Relaxed crystal structures

SmLu3O6 (Ia-3), relaxed in r2SCAN:
{"group": "Ia-3", "cell": {"a": 10.502}, "sites": [["Sm", "8a", 0, 0, 0], ["Lu", "24d", 0.2802, 0, 0.25], ["O", "48e", 0.1023, 0.1462, 0.6311]]}
